Relaxed structures from a DFT study of In on Ga's site in free-standing monolayer GaS

They can include metastable forms and reference structures, such as a clean host or a free molecule. Learned potentials proposed many of the starting structures, and made any amorphous part.

A slab (Ga71InS72, charge -1, net moment 1 μB), relaxed in HSE06:
144
Lattice="21.5908 0 0 -10.7954 18.6982 0 0 0 21" pbc="T T F"
S 0.001 2.182 8.018
S 8.968 17.65 8.135
S -8.967 17.65 8.136
S 3.597 2.069 8.204
S 7.197 2.079 8.171
S 10.796 2.078 8.173
S 14.394 2.079 8.171
S 17.995 2.069 8.203
S -1.807 5.206 8.174
S 1.807 5.206 8.173
S 5.4 5.197 8.171
S 8.998 5.199 8.176
S 12.594 5.199 8.176
S 16.191 5.197 8.171
S -3.603 8.319 8.175
S 0 8.318 8.169
S 3.604 8.319 8.175
S 7.201 8.319 8.184
S 10.796 8.32 8.188
S 14.391 8.319 8.184
S -5.405 11.435 8.189
S -1.802 11.43 8.18
S 1.802 11.43 8.179
S 5.405 11.435 8.188
S 9.002 11.44 8.206
S 12.59 11.44 8.206
S -3.603 14.544 8.188
S 0 14.543 8.181
S 3.603 14.544 8.187
S -7.21 14.556 8.212
S 7.21 14.556 8.211
S -5.398 17.658 8.208
S -1.798 17.655 8.17
S 1.798 17.655 8.169
S 5.398 17.658 8.207
S 10.796 14.56 8.251
Ga 0 0.064 9.093
Ga 7.202 0 9.243
Ga 14.389 0 9.242
Ga -1.764 3.109 9.227
Ga 1.764 3.109 9.227
Ga 5.396 3.119 9.243
Ga 8.994 3.117 9.237
Ga 12.597 3.117 9.237
Ga 16.195 3.118 9.243
Ga -3.6 6.237 9.239
Ga 0 6.236 9.233
Ga 3.6 6.238 9.239
Ga 7.194 6.237 9.241
Ga 10.796 6.24 9.244
Ga 14.397 6.237 9.241
Ga -5.398 9.359 9.248
Ga -1.799 9.35 9.24
Ga 1.799 9.35 9.24
Ga 5.398 9.359 9.247
Ga 0 12.465 9.244
Ga 3.603 12.468 9.249
Ga -1.803 15.581 9.245
Ga 1.804 15.581 9.244
Ga 0 18.693 9.234
Ga 8.996 9.362 9.257
Ga 12.595 9.362 9.257
Ga -7.2 12.489 9.267
Ga -3.602 12.468 9.25
Ga 7.2 12.488 9.266
Ga 10.796 12.48 9.29
Ga -9.034 15.644 9.33
Ga -5.411 15.574 9.268
Ga 5.411 15.574 9.266
Ga 9.034 15.643 9.329
Ga -7.218 18.684 9.274
Ga 7.219 18.684 9.273
Ga -1.75 3.081 11.7
Ga 1.75 3.082 11.7
Ga 5.396 3.116 11.701
Ga 8.994 3.117 11.698
Ga 12.597 3.117 11.698
Ga 16.196 3.115 11.7
Ga -3.595 6.225 11.697
Ga 0 6.225 11.694
Ga 3.596 6.226 11.696
Ga 7.193 6.233 11.703
Ga 10.796 6.236 11.704
Ga 14.399 6.233 11.703
Ga -5.391 9.347 11.708
Ga -1.796 9.342 11.701
Ga 1.797 9.342 11.701
Ga 5.392 9.347 11.707
Ga 8.994 9.355 11.717
Ga 12.598 9.356 11.717
Ga -7.187 12.47 11.727
Ga -3.596 12.46 11.713
Ga 0 12.458 11.704
Ga 3.596 12.46 11.712
Ga 7.187 12.469 11.726
Ga -5.398 15.566 11.729
Ga -1.798 15.577 11.706
Ga 1.799 15.577 11.705
Ga 5.398 15.566 11.728
In 10.795 18.449 11.654
Ga -7.182 18.667 11.749
Ga -3.575 18.695 11.7
Ga 0 18.692 11.695
Ga 3.575 18.695 11.699
Ga 7.181 18.667 11.748
Ga 10.795 12.475 11.75
Ga -9.009 15.626 11.777
Ga 9.01 15.626 11.776
S 3.597 2.085 12.749
S 17.994 2.084 12.749
S -1.8 5.188 12.747
S 1.802 5.188 12.746
S 0 2.101 12.832
S 7.202 2.079 12.766
S 10.796 2.077 12.758
S 14.389 2.079 12.765
S 5.398 5.194 12.769
S 8.996 5.194 12.765
S 12.595 5.194 12.765
S 16.193 5.194 12.768
S -3.594 8.302 12.767
S 0.001 8.303 12.765
S 3.594 8.302 12.767
S 7.193 8.306 12.773
S 10.795 8.308 12.777
S 14.398 8.306 12.773
S -5.384 11.412 12.783
S -1.794 11.417 12.771
S 1.795 11.417 12.771
S 5.384 11.412 12.782
S 8.986 11.419 12.794
S 12.605 11.42 12.795
S -7.165 14.513 12.813
S -3.581 14.533 12.782
S 0 14.536 12.768
S 3.582 14.532 12.781
S 7.165 14.512 12.811
S 10.795 14.535 12.827
S -5.342 17.656 12.777
S -1.783 17.656 12.772
S 1.784 17.656 12.772
S 5.341 17.655 12.776
S -8.813 17.605 12.982
S 8.812 17.605 12.982

A slab (Ga71InS72, charge -1, net moment 1 μB), relaxed in HSE06:
144
Lattice="21.5908 0 0 -10.7954 18.6982 0 0 0 21" pbc="T T F"
S -0.004 2.11 8.12
S -8.969 17.64 8.12
S 8.969 17.644 8.123
S 3.593 2.075 8.19
S 7.193 2.079 8.16
S 10.796 2.078 8.154
S 14.395 2.078 8.158
S 18 2.075 8.19
S -1.801 5.192 8.174
S 1.798 5.191 8.181
S 5.397 5.19 8.159
S 8.995 5.194 8.162
S 12.594 5.192 8.154
S 16.193 5.191 8.164
S -3.599 8.312 8.151
S 0.002 8.309 8.155
S 3.597 8.31 8.154
S 7.198 8.311 8.155
S 10.793 8.311 8.154
S 14.395 8.311 8.153
S -5.396 11.426 8.15
S -1.799 11.427 8.162
S 1.8 11.424 8.153
S 5.397 11.427 8.161
S 8.997 11.428 8.157
S 12.592 11.428 8.164
S -7.199 14.542 8.174
S -3.598 14.545 8.155
S -0.002 14.544 8.154
S 3.601 14.544 8.156
S 7.198 14.546 8.174
S 10.797 14.551 8.189
S -5.401 17.66 8.18
S -1.8 17.658 8.152
S 1.799 17.659 8.161
S 5.401 17.659 8.173
Ga 0.008 0.004 9.101
Ga 7.205 0.004 9.229
Ga 10.789 0.002 9.222
Ga 14.396 0.004 9.229
Ga -1.788 3.116 9.247
Ga 5.399 3.118 9.235
Ga 8.997 3.11 9.225
Ga 12.595 3.116 9.221
Ga 16.19 3.111 9.237
Ga -3.599 6.241 9.228
Ga -0.005 6.24 9.236
Ga 3.607 6.236 9.23
Ga 7.191 6.236 9.225
Ga 10.801 6.236 9.224
Ga 14.388 6.236 9.224
Ga -5.397 9.35 9.218
Ga -1.797 9.342 9.224
Ga 1.799 9.349 9.221
Ga 5.396 9.343 9.223
Ga 8.996 9.35 9.222
Ga 12.595 9.342 9.224
Ga -7.189 12.46 9.228
Ga -3.604 12.47 9.223
Ga 0.008 12.469 9.223
Ga 3.592 12.469 9.225
Ga 7.202 12.465 9.229
Ga 10.789 12.466 9.237
Ga -8.992 15.592 9.247
Ga -5.393 15.574 9.235
Ga -1.8 15.582 9.22
Ga 1.8 15.574 9.225
Ga 5.394 15.58 9.233
Ga 1.789 3.102 9.254
Ga 8.995 15.587 9.251
Ga -7.214 18.696 9.254
Ga 7.2 18.693 9.25
In 0.019 0.009 11.692
Ga 7.218 0.004 11.684
Ga 10.789 0.002 11.68
Ga 14.385 0.003 11.684
Ga -1.79 3.143 11.72
Ga 1.79 3.128 11.717
Ga 5.4 3.118 11.698
Ga 8.998 3.111 11.683
Ga 12.594 3.117 11.686
Ga 16.19 3.111 11.693
Ga -0.005 6.25 11.693
Ga 3.613 6.247 11.685
Ga 7.193 6.237 11.683
Ga 10.802 6.236 11.681
Ga 14.387 6.237 11.682
Ga -3.604 6.253 11.683
Ga -5.397 9.35 11.682
Ga -1.798 9.345 11.682
Ga 5.397 9.343 11.68
Ga 8.996 9.349 11.686
Ga 12.595 9.341 11.682
Ga 1.8 9.352 11.686
Ga -7.182 12.45 11.683
Ga -3.601 12.468 11.682
Ga 0.009 12.469 11.679
Ga 3.589 12.468 11.682
Ga 7.196 12.456 11.685
Ga 10.789 12.466 11.693
Ga -8.969 15.577 11.719
Ga -5.385 15.569 11.692
Ga -1.797 15.581 11.685
Ga 1.797 15.573 11.682
Ga 5.386 15.576 11.697
Ga 8.974 15.575 11.717
Ga -7.191 18.684 11.717
Ga 7.179 18.681 11.717
S 8.998 5.195 12.745
S 16.189 5.198 12.75
S -1.797 11.428 12.742
S 5.391 11.42 12.747
S 12.597 11.421 12.749
S 1.79 17.658 12.746
S 3.602 2.079 12.76
S 7.202 2.079 12.757
S 10.797 2.077 12.751
S 14.387 2.078 12.758
S 17.992 2.08 12.756
S -1.815 5.228 12.76
S 1.812 5.227 12.755
S 5.401 5.198 12.758
S 12.593 5.193 12.752
S -3.603 8.322 12.755
S 0.001 8.323 12.759
S 3.599 8.32 12.755
S 7.198 8.312 12.751
S 10.794 8.31 12.752
S 14.396 8.311 12.75
S -5.39 11.417 12.755
S 1.798 11.426 12.753
S 8.993 11.421 12.759
S -7.175 14.512 12.759
S -3.586 14.537 12.758
S -0.002 14.542 12.752
S 3.589 14.538 12.759
S 7.175 14.518 12.762
S 10.798 14.542 12.757
S -5.362 17.654 12.754
S -1.79 17.655 12.755
S 5.364 17.653 12.762
S -0.006 2.215 12.88
S -8.88 17.585 12.88
S 8.884 17.595 12.87

A slab (Ga71InS72), relaxed in HSE06:
144
Lattice="21.5908 0 0 -10.7954 18.6982 0 0 0 21" pbc="T T F"
S 0 2.108 8.125
S -8.969 17.643 8.126
S 8.97 17.644 8.128
S 3.592 2.073 8.194
S 7.195 2.079 8.159
S 10.796 2.078 8.158
S 14.397 2.079 8.16
S 18 2.073 8.195
S -1.8 5.193 8.175
S 1.8 5.193 8.176
S 5.398 5.191 8.159
S 8.997 5.194 8.157
S 12.595 5.194 8.157
S 16.194 5.191 8.16
S -3.598 8.311 8.155
S 0.001 8.311 8.159
S 3.599 8.312 8.155
S 7.198 8.31 8.158
S 10.796 8.311 8.158
S 14.394 8.31 8.158
S -5.397 11.427 8.155
S -1.799 11.427 8.157
S 1.8 11.427 8.157
S 5.398 11.427 8.156
S 8.999 11.429 8.161
S 12.593 11.429 8.161
S -7.198 14.544 8.177
S -3.598 14.543 8.16
S 0.001 14.543 8.158
S 3.599 14.543 8.16
S 7.199 14.544 8.178
S 10.796 14.552 8.195
S -5.398 17.661 8.177
S -1.798 17.659 8.155
S 1.799 17.659 8.155
S 5.399 17.661 8.178
Ga 0.001 0.001 9.099
Ga 7.204 0.003 9.227
Ga 10.796 0 9.221
Ga 14.387 0.003 9.228
Ga -1.788 3.118 9.249
Ga 1.789 3.117 9.248
Ga 5.403 3.119 9.235
Ga 8.996 3.117 9.224
Ga 12.595 3.117 9.224
Ga 16.189 3.119 9.236
Ga 0 6.238 9.234
Ga 3.605 6.238 9.227
Ga 7.198 6.232 9.223
Ga 10.796 6.233 9.223
Ga 14.394 6.232 9.224
Ga 17.987 6.237 9.227
Ga -5.397 9.35 9.221
Ga -1.8 9.349 9.223
Ga 1.8 9.35 9.223
Ga 5.398 9.35 9.221
Ga 8.997 9.349 9.225
Ga 12.594 9.349 9.225
Ga -3.598 12.465 9.224
Ga 0 12.466 9.223
Ga 3.599 12.465 9.224
Ga 7.196 12.459 9.229
Ga 10.796 12.461 9.237
Ga 14.395 12.459 9.228
Ga -5.393 15.579 9.235
Ga -1.798 15.583 9.223
Ga 1.799 15.583 9.224
Ga 5.393 15.579 9.236
Ga -7.202 18.688 9.249
Ga -8.99 15.591 9.25
Ga 8.991 15.591 9.251
Ga 7.202 18.688 9.251
In 0 -0.001 11.698
Ga 7.216 0.002 11.687
Ga 10.796 0 11.683
Ga 14.376 0.003 11.688
Ga -1.788 3.142 11.718
Ga 1.789 3.143 11.717
Ga 5.401 3.119 11.695
Ga 8.997 3.118 11.686
Ga 12.595 3.118 11.686
Ga 16.19 3.119 11.696
Ga 0.001 6.248 11.695
Ga 3.609 6.247 11.686
Ga 7.199 6.233 11.686
Ga 10.796 6.233 11.685
Ga 14.393 6.233 11.686
Ga 17.981 6.248 11.686
Ga -5.397 9.349 11.683
Ga 5.398 9.349 11.683
Ga 8.998 9.348 11.687
Ga 12.594 9.348 11.687
Ga -1.8 9.352 11.685
Ga 1.801 9.352 11.685
Ga 7.19 12.448 11.688
Ga 14.402 12.448 11.688
Ga -3.596 12.463 11.686
Ga 0 12.466 11.684
Ga 3.597 12.463 11.686
Ga 10.796 12.461 11.697
Ga -8.968 15.578 11.719
Ga -5.384 15.575 11.696
Ga -1.796 15.582 11.686
Ga 1.796 15.582 11.686
Ga 5.385 15.575 11.697
Ga 8.968 15.579 11.72
Ga -7.179 18.676 11.718
Ga 7.181 18.676 11.72
S 10.796 2.078 12.749
S 7.197 8.31 12.749
S 14.394 8.311 12.75
S 3.599 2.078 12.752
S 7.202 2.079 12.756
S 14.389 2.079 12.757
S 17.992 2.078 12.754
S -1.813 5.228 12.758
S 1.813 5.228 12.759
S 5.401 5.199 12.756
S 8.998 5.195 12.751
S 12.593 5.195 12.751
S 16.19 5.198 12.757
S -3.601 8.32 12.754
S 0 8.324 12.756
S 3.602 8.319 12.754
S 10.796 8.308 12.752
S -5.391 11.419 12.755
S -1.797 11.428 12.751
S 1.798 11.427 12.751
S 5.391 11.419 12.755
S 8.994 11.422 12.758
S 12.597 11.422 12.758
S -7.174 14.514 12.759
S -3.587 14.536 12.757
S 0 14.541 12.751
S 3.587 14.536 12.757
S 7.175 14.514 12.76
S 10.796 14.543 12.754
S -5.361 17.655 12.759
S -1.789 17.658 12.755
S 1.79 17.658 12.755
S 5.362 17.655 12.76
S 0.001 2.212 12.872
S -8.88 17.593 12.873
S 8.88 17.593 12.875

A slab (Ga71InS72, charge -2), relaxed in HSE06:
144
Lattice="21.5908 0 0 -10.7954 18.6982 0 0 0 21" pbc="T T F"
S 0 2.375 7.799
S 7.198 2.078 8.213
S 10.796 2.079 8.222
S 14.393 2.078 8.213
S 5.406 5.205 8.209
S 9 5.206 8.229
S 12.591 5.206 8.229
S 16.185 5.205 8.209
S -1.826 5.253 8.183
S 1.827 5.253 8.182
S -3.613 8.34 8.222
S 0 8.346 8.201
S 3.613 8.34 8.222
S -1.805 11.441 8.239
S 1.805 11.441 8.239
S 0 14.545 8.242
S -8.978 17.657 8.216
S -1.797 17.652 8.22
S 1.797 17.652 8.22
S 8.978 17.657 8.215
S 3.597 2.053 8.25
S 17.994 2.053 8.25
S 7.207 8.332 8.252
S 10.796 8.335 8.26
S 14.384 8.332 8.252
S -5.412 11.445 8.265
S 5.413 11.445 8.266
S 9.009 11.462 8.303
S 12.582 11.462 8.303
S -3.607 14.547 8.261
S 3.607 14.547 8.261
S -7.218 14.562 8.308
S 7.218 14.562 8.308
S -5.402 17.653 8.287
S 5.402 17.653 8.287
S 10.795 14.601 8.42
Ga 0 0.301 9.162
Ga -1.709 3.112 9.182
Ga 1.709 3.112 9.182
Ga 0 6.246 9.241
Ga 7.199 0 9.295
Ga 14.392 0 9.295
Ga 5.384 3.117 9.277
Ga 8.988 3.117 9.283
Ga 12.603 3.117 9.283
Ga 16.207 3.117 9.277
Ga 7.191 6.24 9.292
Ga 10.796 6.247 9.301
Ga 14.4 6.24 9.292
Ga -3.602 6.25 9.276
Ga 3.602 6.25 9.276
Ga -5.398 9.367 9.313
Ga -1.8 9.355 9.287
Ga 1.801 9.355 9.287
Ga 5.398 9.367 9.313
Ga 8.998 9.379 9.334
Ga 12.593 9.379 9.334
Ga -3.605 12.474 9.32
Ga 0 12.468 9.304
Ga 3.606 12.474 9.32
Ga -1.805 15.583 9.306
Ga 1.805 15.583 9.306
Ga 0 18.691 9.283
Ga -7.2 12.509 9.358
Ga 7.2 12.51 9.358
Ga 10.796 12.508 9.408
Ga -5.422 15.573 9.352
Ga 5.422 15.573 9.352
Ga -7.25 18.67 9.355
Ga 7.25 18.67 9.354
Ga -9.033 15.717 9.476
Ga 9.034 15.717 9.476
Ga -1.689 3.006 11.667
Ga 1.689 3.006 11.667
Ga 5.384 3.108 11.731
Ga 8.988 3.115 11.743
Ga 12.603 3.115 11.743
Ga 16.207 3.108 11.731
Ga -3.582 6.203 11.731
Ga 0 6.202 11.7
Ga 3.582 6.203 11.731
Ga -1.792 9.327 11.75
Ga 1.793 9.328 11.75
In 10.796 18.115 11.662
Ga -3.566 18.692 11.749
Ga 0 18.69 11.743
Ga 3.566 18.692 11.749
Ga 7.185 6.228 11.753
Ga 10.796 6.238 11.761
Ga 14.406 6.228 11.753
Ga -5.38 9.334 11.771
Ga 5.38 9.334 11.772
Ga 8.991 9.361 11.794
Ga 12.6 9.361 11.794
Ga -7.175 12.472 11.819
Ga -3.591 12.454 11.782
Ga 0 12.452 11.764
Ga 3.591 12.454 11.782
Ga 7.175 12.472 11.819
Ga -5.396 15.561 11.816
Ga -1.795 15.576 11.767
Ga 1.796 15.576 11.768
Ga 5.396 15.561 11.816
Ga -7.197 18.637 11.839
Ga 7.197 18.637 11.839
Ga 10.796 12.488 11.864
Ga -8.984 15.668 11.929
Ga 8.984 15.668 11.929
S -1.786 5.14 12.735
S 1.786 5.14 12.735
S 0 1.989 12.814
S 3.577 2.097 12.753
S 7.198 2.082 12.808
S 10.796 2.079 12.801
S 14.393 2.082 12.808
S 18.014 2.097 12.753
S 5.392 5.186 12.809
S 8.994 5.192 12.814
S 12.597 5.192 12.814
S 16.199 5.186 12.809
S -3.581 8.279 12.818
S 0 8.278 12.801
S 3.581 8.279 12.818
S 7.187 8.297 12.834
S 10.796 8.302 12.845
S 14.404 8.297 12.834
S -1.787 11.4 12.829
S 1.788 11.401 12.829
S 0 14.529 12.829
S -5.306 17.659 12.84
S -1.773 17.658 12.828
S 1.773 17.658 12.828
S 5.307 17.659 12.84
S -5.367 11.391 12.856
S 5.368 11.391 12.856
S 8.978 11.412 12.888
S 12.613 11.412 12.888
S -7.127 14.486 12.929
S -3.563 14.524 12.853
S 3.563 14.524 12.853
S 7.127 14.486 12.93
S 10.796 14.539 12.939
S -8.693 17.585 13.201
S 8.693 17.585 13.201

A slab (Ga71InS72, charge +2), relaxed in rev-vdW-DF2:
144
Lattice="21.6599 0 0 -10.83 18.7581 0 0 0 21" pbc="T T F"
S 3.632 2.096 8.127
S 7.229 2.09 8.115
S 10.83 2.086 8.108
S 14.43 2.09 8.113
S 18.028 2.097 8.124
S 0 2.204 8.147
S -1.813 5.215 8.134
S 1.813 5.214 8.135
S 5.425 5.215 8.114
S 9.028 5.213 8.107
S 12.631 5.213 8.107
S 16.235 5.216 8.113
S -3.611 8.342 8.103
S 0 8.333 8.114
S 3.612 8.341 8.104
S 7.222 8.336 8.108
S 10.83 8.333 8.107
S 14.438 8.336 8.108
S -5.412 11.46 8.104
S -1.805 11.463 8.111
S 1.805 11.463 8.111
S 5.412 11.46 8.104
S 9.026 11.452 8.114
S 12.635 11.452 8.115
S -7.22 14.58 8.137
S -3.614 14.592 8.115
S 0 14.59 8.111
S 3.613 14.591 8.114
S 7.22 14.58 8.135
S 10.831 14.564 8.127
S -5.408 17.721 8.137
S -1.801 17.715 8.104
S 1.8 17.715 8.104
S 5.406 17.72 8.134
S 8.921 17.656 8.146
S -8.922 17.655 8.151
Ga -0.001 0 8.374
Ga 7.258 0.012 9.21
Ga 10.83 0.005 9.202
Ga 14.402 0.011 9.208
Ga 17.955 0.059 9.249
Ga 9.04 3.138 9.207
Ga 12.62 3.138 9.206
Ga 5.465 3.155 9.221
Ga 16.194 3.156 9.219
Ga 19.756 3.179 9.249
Ga 0 6.272 9.221
Ga 3.639 6.279 9.209
Ga 7.238 6.26 9.207
Ga 10.83 6.253 9.205
Ga 14.422 6.26 9.206
Ga 18.021 6.28 9.208
Ga -1.808 9.383 9.205
Ga 1.808 9.383 9.205
Ga 5.419 9.376 9.202
Ga 9.028 9.36 9.207
Ga 12.633 9.36 9.207
Ga 16.241 9.377 9.201
Ga 10.83 12.447 9.221
Ga -3.608 12.501 9.206
Ga 0 12.505 9.204
Ga 3.608 12.501 9.205
Ga 7.211 12.466 9.209
Ga 14.449 12.467 9.21
Ga -5.398 15.622 9.223
Ga -1.8 15.633 9.206
Ga 1.8 15.632 9.205
Ga 5.398 15.622 9.221
Ga 3.704 0.059 9.254
Ga 1.903 3.178 9.252
Ga 9.029 15.52 9.251
Ga 12.631 15.52 9.253
Ga 3.731 0.046 11.707
Ga 7.274 0.011 11.67
Ga 10.83 0.005 11.664
Ga 14.386 0.011 11.669
Ga 17.927 0.047 11.702
Ga 9.041 3.139 11.669
Ga 12.618 3.14 11.669
Ga 1.906 3.208 11.705
Ga 5.465 3.155 11.687
Ga 16.195 3.155 11.685
Ga 19.753 3.209 11.703
Ga 0 6.285 11.678
Ga 3.647 6.294 11.669
Ga 7.24 6.26 11.67
Ga 10.83 6.253 11.668
Ga 14.42 6.261 11.669
Ga 18.013 6.294 11.668
Ga -1.809 9.387 11.667
Ga 1.809 9.387 11.667
Ga 5.419 9.376 11.664
Ga 9.028 9.358 11.669
Ga 12.632 9.358 11.669
Ga 16.241 9.376 11.664
Ga 10.83 12.448 11.688
Ga -3.604 12.498 11.667
Ga 0 12.505 11.664
Ga 3.605 12.498 11.667
Ga 7.203 12.453 11.67
Ga 14.458 12.453 11.67
Ga 9.004 15.503 11.704
Ga 12.656 15.503 11.707
Ga -5.387 15.615 11.68
Ga -1.796 15.631 11.668
Ga 1.796 15.631 11.667
Ga 5.386 15.615 11.678
In 0.002 0 12.716
S 3.64 2.102 12.812
S 7.24 2.088 12.772
S 10.83 2.084 12.764
S 14.42 2.088 12.771
S 18.019 2.102 12.809
S 5.428 5.226 12.772
S 9.031 5.214 12.768
S 12.63 5.214 12.767
S 16.232 5.226 12.771
S -1.833 5.265 12.774
S 1.832 5.265 12.774
S 7.22 8.337 12.764
S 10.83 8.331 12.768
S 14.44 8.337 12.764
S -3.616 8.353 12.769
S 0 8.351 12.767
S 3.616 8.354 12.769
S -5.403 11.449 12.77
S 5.404 11.449 12.769
S 9.018 11.444 12.772
S 12.642 11.444 12.772
S -1.802 11.464 12.761
S 1.803 11.464 12.761
S -7.186 14.538 12.776
S 7.186 14.539 12.774
S -3.597 14.582 12.768
S 0 14.587 12.761
S 3.598 14.582 12.768
S 10.829 14.554 12.812
S -5.354 17.712 12.775
S -1.787 17.713 12.77
S 1.787 17.713 12.769
S 5.354 17.712 12.773
S -0.001 2.389 12.892
S -8.76 17.563 12.897
S 8.762 17.565 12.889

A slab (Ga71InS72, charge +1, net moment 1 μB), relaxed in rev-vdW-DF2:
144
Lattice="21.6599 0 0 -10.83 18.7581 0 0 0 21" pbc="T T F"
S 0 2.117 8.091
S 10.83 2.082 8.133
S 9.026 5.211 8.138
S 12.635 5.211 8.138
S -3.61 8.338 8.128
S 0 8.335 8.138
S 3.611 8.338 8.128
S 7.218 8.338 8.133
S 10.83 8.337 8.138
S 14.442 8.338 8.133
S -5.414 11.463 8.128
S -1.807 11.462 8.148
S 1.808 11.462 8.148
S 5.415 11.463 8.128
S -3.612 14.591 8.138
S 0 14.593 8.148
S 3.612 14.591 8.138
S -8.996 17.7 8.091
S -1.804 17.716 8.128
S 1.804 17.716 8.128
S 8.997 17.7 8.091
S 3.599 2.078 8.18
S 7.218 2.083 8.152
S 14.442 2.083 8.152
S 18.062 2.078 8.18
S -1.804 5.208 8.153
S 1.805 5.208 8.153
S 5.413 5.21 8.152
S 16.247 5.21 8.152
S 9.025 11.466 8.152
S 12.635 11.466 8.152
S -7.222 14.592 8.153
S 7.222 14.592 8.153
S 10.83 14.603 8.18
S -5.417 17.717 8.153
S 5.418 17.717 8.153
Ga 0 0 9.089
Ga 5.413 3.125 9.235
Ga 9.03 3.127 9.225
Ga 12.63 3.127 9.225
Ga 16.247 3.125 9.236
Ga -3.606 6.261 9.229
Ga 0 6.255 9.237
Ga 3.606 6.261 9.229
Ga 7.223 6.257 9.225
Ga 10.83 6.253 9.225
Ga 14.438 6.257 9.225
Ga -5.412 9.381 9.223
Ga -1.807 9.372 9.224
Ga 1.807 9.372 9.224
Ga 5.412 9.381 9.223
Ga 9.023 9.375 9.225
Ga 12.638 9.375 9.225
Ga -7.211 12.505 9.229
Ga -3.617 12.507 9.224
Ga 0 12.506 9.222
Ga 3.618 12.507 9.224
Ga 7.211 12.505 9.229
Ga 10.83 12.508 9.235
Ga -5.413 15.631 9.237
Ga -1.81 15.637 9.224
Ga 1.811 15.637 9.224
Ga 5.413 15.631 9.237
Ga -3.604 18.751 9.229
Ga 0 18.755 9.223
Ga 3.605 18.751 9.229
Ga -1.785 3.126 9.252
Ga 1.785 3.126 9.252
Ga -9.015 15.649 9.252
Ga 9.016 15.649 9.252
Ga -7.23 18.741 9.252
Ga 7.231 18.741 9.252
In 0 0 11.692
Ga -1.785 3.149 11.721
Ga 1.786 3.149 11.721
Ga 5.412 3.125 11.699
Ga 9.031 3.128 11.687
Ga 12.63 3.128 11.687
Ga 16.248 3.125 11.699
Ga -3.612 6.271 11.688
Ga 0 6.263 11.696
Ga 3.612 6.271 11.688
Ga 7.224 6.257 11.687
Ga 10.83 6.253 11.684
Ga 14.436 6.257 11.687
Ga -5.412 9.381 11.683
Ga -1.807 9.374 11.687
Ga 1.808 9.374 11.686
Ga 5.413 9.381 11.683
Ga 9.023 9.374 11.687
Ga 12.637 9.374 11.687
Ga -7.205 12.495 11.688
Ga -3.615 12.506 11.686
Ga 0 12.506 11.686
Ga 3.616 12.506 11.686
Ga 7.205 12.495 11.688
Ga 10.83 12.509 11.699
Ga -8.995 15.638 11.721
Ga -5.406 15.627 11.696
Ga -1.808 15.637 11.686
Ga 1.808 15.637 11.687
Ga 5.407 15.627 11.696
Ga 8.995 15.637 11.721
Ga -7.21 18.729 11.721
Ga 7.21 18.729 11.721
Ga -3.593 18.751 11.688
Ga 0 18.755 11.683
Ga 3.594 18.751 11.688
S 3.606 2.082 12.773
S 7.226 2.083 12.767
S 10.83 2.081 12.776
S 14.434 2.083 12.767
S 18.054 2.082 12.773
S -1.818 5.242 12.785
S 1.818 5.242 12.785
S 5.417 5.216 12.767
S 9.027 5.212 12.772
S 12.633 5.212 12.772
S 16.244 5.216 12.767
S -3.614 8.347 12.783
S 0 8.347 12.78
S 3.615 8.347 12.783
S 7.218 8.339 12.776
S 10.83 8.335 12.772
S 14.443 8.339 12.776
S -5.409 11.455 12.783
S -1.806 11.463 12.762
S 1.806 11.463 12.762
S 5.409 11.455 12.783
S 9.021 11.459 12.767
S 12.639 11.459 12.767
S -7.199 14.563 12.785
S -3.601 14.585 12.78
S 0 14.591 12.762
S 3.602 14.585 12.78
S 7.2 14.563 12.785
S 10.83 14.594 12.773
S -5.381 17.712 12.785
S -1.794 17.715 12.783
S 1.795 17.715 12.783
S 5.382 17.712 12.785
S 0 2.214 12.909
S -8.912 17.651 12.909
S 8.913 17.651 12.909
